Relaxed structures from a DFT study of B on Si's site next to O on N's site in Si3N4 (P63/m)

They can include metastable forms and reference structures, such as a clean host or a free molecule. Learned potentials proposed many of the starting structures, and made any amorphous part.

A periodic cell (BN95OSi71, charge -2), relaxed in r2SCAN:
168
Lattice="0 -13.173 0 11.4081 -6.5865 0 -3.8027 6.5865 11.6245" pbc="T T T"
N 8.618 -15.386 0.745
Si 5.397 -14.709 0.731
N 5.202 -12.986 0.72
N 1.369 -11.221 0.722
N 8.986 -11.214 0.739
Si -0.214 -10.507 0.73
Si 7.398 -10.519 0.721
N 0 -8.791 0.748
N 4.824 -8.801 0.689
N 7.615 -8.813 0.665
Si 1.595 -8.113 0.731
Si 9.194 -8.124 0.717
Si 6.226 -7.778 0.714
N 1.417 -6.384 0.736
N 9.027 -6.395 0.721
N 1.018 -2.186 0.725
N 3.809 -2.218 0.729
Si 2.427 -1.176 0.727
Si 10.013 -14.347 0.769
N 5.185 -4.671 0.781
Si 3.617 -3.943 0.759
N 10.386 -17.591 2.181
Si 7.8 -15.903 2.195
N 6.231 -15.156 2.186
N 2.402 -13.395 2.178
N 9.978 -13.39 2.212
Si 5.18 -12.031 2.174
Si 2.217 -11.664 2.174
Si 9.81 -11.658 2.196
N 3.801 -10.992 2.158
N 6.587 -11.034 2.161
Si 4.044 -9.265 2.171
N 2.438 -8.562 2.175
N 10.025 -8.57 2.17
N 6.211 -6.915 2.168
Si 8.981 -5.456 2.188
Si 1.392 -5.429 2.191
N 0.001 -4.398 2.186
N 2.801 -4.422 2.21
N 7.583 -4.443 2.198
Si 0.2 -2.675 2.18
Si 6.002 -5.209 2.271
B 6.237 -7.878 3.418
N 7.544 -8.773 3.507
N 8.617 -15.395 3.646
Si 5.4 -14.703 3.644
N 5.212 -12.972 3.637
N 1.386 -11.192 3.623
N 8.962 -11.192 3.634
Si -0.205 -10.496 3.63
Si 7.369 -10.458 3.607
N 0.001 -8.777 3.64
N 4.915 -8.776 3.553
Si 1.604 -8.104 3.63
Si 9.126 -8.124 3.612
N 1.406 -6.377 3.641
N 9.061 -6.393 3.635
N 1.013 -2.169 3.631
N 3.817 -2.226 3.642
Si 2.436 -1.173 3.636
Si 10.004 -14.345 3.656
N 5.18 -4.767 3.739
Si 3.653 -3.972 3.679
O 6.255 -7.045 4.588
Si 4.109 -9.187 5.033
Si 5.196 -11.993 5.081
Si 2.242 -11.614 5.079
N 6.585 -10.961 5.079
N 3.831 -10.93 5.076
N 2.462 -8.541 5.066
N -1.438 -6.787 5.097
Si 1.376 -5.417 5.092
Si 9.01 -5.439 5.084
Si -1.622 -5.051 5.09
N 7.599 -4.465 5.096
N -0.017 -4.388 5.087
N 2.766 -4.39 5.114
Si 7.789 -2.755 5.093
Si 0.185 -2.665 5.074
N -1.407 -1.988 5.065
N 6.236 -1.972 5.093
N 2.397 -0.179 5.071
N -0.999 2.182 5.086
Si 6.055 -5.382 5.276
N 8.626 -15.382 6.533
N 5.223 -12.951 6.532
N 1.395 -11.178 6.539
N 8.95 -11.158 6.539
Si -0.199 -10.49 6.541
Si 7.366 -10.383 6.521
N 0.011 -8.771 6.534
N 7.581 -8.666 6.51
N 4.857 -8.623 6.5
Si 1.615 -8.098 6.522
Si 9.19 -8.091 6.526
Si -1.393 -7.752 6.536
Si 6.252 -7.428 6.467
N 1.404 -6.374 6.54
N 9.093 -6.367 6.546
N 0.994 -2.147 6.526
N 3.775 -2.148 6.54
Si 5.388 -1.516 6.535
Si 2.4 -1.118 6.531
N 5.148 -4.518 6.6
Si 3.583 -3.871 6.563
Si 4.066 -9.197 7.946
Si 5.196 -11.99 7.978
N 3.826 -10.933 7.968
N 6.584 -10.949 7.98
N 2.446 -8.542 7.983
N -1.43 -6.791 7.985
Si 1.374 -5.424 7.992
Si -1.616 -5.059 7.978
Si 6 -5.094 7.995
N -0.017 -4.392 7.981
N 2.753 -4.382 8.01
N 7.606 -4.397 8.007
Si 0.197 -2.672 7.978
Si 7.81 -2.689 7.987
N -1.389 -1.98 7.988
N 6.239 -1.951 7.987
N 2.383 -0.174 7.991
Si -2.415 1.163 7.995
Si 2.234 1.558 7.999
N -1.004 2.184 8.002
N 6.178 -6.789 8.15
Si 7.391 -10.492 9.445
N 0.006 -8.779 9.441
Si 1.603 -8.109 9.436
Si -1.383 -7.746 9.438
N 1.404 -6.386 9.439
N -2.441 -4.632 9.444
N 1.01 -2.174 9.427
N 3.8 -2.186 9.427
Si -2.215 -1.519 9.442
Si 5.395 -1.513 9.434
Si 2.415 -1.15 9.431
N 5.219 0.219 9.43
N -2.78 4.401 9.442
N 4.823 -8.783 9.464
N 7.611 -8.787 9.479
Si 6.217 -7.755 9.509
N 5.182 -4.597 9.476
Si 3.599 -3.909 9.451
N -2.37 0.208 9.451
N 1.392 1.984 9.466
Si -0.199 2.675 9.458
Si 5.185 -12.026 10.899
N 3.799 -10.996 10.91
N 6.585 -11.002 10.899
Si 4.01 -9.283 10.902
N 2.428 -8.565 10.898
N -1.41 -6.807 10.898
Si 1.379 -5.442 10.895
Si -1.598 -5.082 10.892
Si 6.013 -5.083 10.91
N -0.008 -4.407 10.877
N 2.782 -4.428 10.895
N 7.61 -4.401 10.907
Si 0.205 -2.687 10.88
Si 7.815 -2.684 10.893
N -1.379 -1.979 10.895
N 6.239 -1.964 10.884
N 2.389 -0.222 10.887
Si -2.411 1.152 10.906
Si 2.209 1.498 10.934
N -1.003 2.169 10.915
N 6.191 -6.807 10.965
